Relaxed surfaces of ZrIr2Si2 (I4/mmm)

Miller indices refer to the conventional cell with roughly a = 4.0 Å, c = 9.7 Å. A slab's termination, or an adsorbate's site, needn't be the most stable one. Unless it was free, the lattice is the bulk crystal's, which may come from another functional.

A (112) slab (6 Ir, 6 Si and 3 Zr atoms), relaxed in r2SCAN:
15
Lattice="5.6069 0 0 0 5.6646 0 0 0 21.0109" pbc="T T F"
Si 0 3.295 7.487
Ir 1.428 1.599 8.133
Ir 4.179 1.599 8.133
Zr 2.803 4.394 8.324
Si 0 5.42 8.477
Si 2.803 1.887 9.942
Ir 1.372 0.057 10.505
Ir 4.235 0.057 10.505
Zr 0 2.89 10.505
Si 2.803 3.892 11.069
Si 0 0.36 12.534
Zr 2.803 1.385 12.687
Ir 1.428 4.18 12.878
Ir 4.179 4.18 12.878
Si 0 2.485 13.524

A (112) slab with H added as an adsorbate (1 H, 6 Ir, 6 Si and 3 Zr atoms), relaxed in r2SCAN with the first 9 atoms held:
16
Lattice="5.6069 0 0 0 5.6646 0 0 0 21.0109" pbc="T T F"
Si 0 3.295 6.237
Ir 1.428 1.599 6.883
Ir 4.179 1.599 6.883
Zr 2.803 4.394 7.074
Si 0 5.42 7.227
Si 2.803 1.887 8.692
Ir 1.372 0.057 9.255
Ir 4.235 0.057 9.255
Zr 0 2.89 9.255
Si 2.803 3.892 9.832
Si 0 0.403 11.269
Zr 2.803 1.438 11.43
Ir 1.405 4.205 11.666
Ir 4.202 4.204 11.666
Si 0 2.489 12.299
H 2.803 4.948 12.529

A (112) slab with H added as an adsorbate (1 H, 6 Ir, 6 Si and 3 Zr atoms), relaxed in r2SCAN with the first 9 atoms held:
16
Lattice="5.6069 0 0 0 5.6646 0 0 0 21.0109" pbc="T T F"
Si 0 3.295 6.237
Ir 1.428 1.599 6.883
Ir 4.179 1.599 6.883
Zr 2.803 4.394 7.074
Si 0 5.42 7.227
Si 2.803 1.887 8.692
Ir 1.372 0.057 9.255
Ir 4.235 0.057 9.255
Zr 0 2.89 9.255
Si 2.791 3.897 9.835
Si 0.031 0.405 11.288
Zr 2.853 1.425 11.44
Ir 4.215 4.222 11.617
Ir 1.48 4.269 11.732
Si 0.016 2.53 12.233
H 2.034 4.403 13.232
